Relaxed crystal structures

KBiF4 (P21/m), relaxed in r2SCAN:
{"group": "P2_1/m", "cell": {"a": 6.296, "b": 3.71, "c": 7.81, "beta": 86.66}, "sites": [["K", "2e", 0.7542, 0.25, 0.3999], ["Bi", "2e", 0.2391, 0.25, 0.1217], ["F", "2e", 0.8582, 0.25, 0.0718], ["F", "2e", 0.5097, 0.25, 0.8726], ["F", "2e", 0.3478, 0.25, 0.3838], ["F", "2e", 0.9336, 0.25, 0.7265]]}

LaAgF4 (P21/m), relaxed in r2SCAN:
{"group": "P2_1/m", "cell": {"a": 6.264, "b": 3.838, "c": 7.402, "beta": 84}, "sites": [["Ag", "2e", 0.7472, 0.25, 0.4057], ["La", "2e", 0.2359, 0.25, 0.1302], ["F", "2e", 0.8528, 0.25, 0.0762], ["F", "2e", 0.5093, 0.25, 0.8692], ["F", "2e", 0.3539, 0.25, 0.4159], ["F", "2e", 0.9417, 0.25, 0.7083]]}

BaZnF4 (I41/a), relaxed in r2SCAN:
{"group": "I4_1/a", "origin": 1, "cell": {"a": 5.646, "c": 12.525}, "sites": [["Zn", "4a", 0, 0, 0], ["Ba", "4b", 0, 0, 0.5], ["F", "16f", 0.2492, 0.144, 0.0805]]}
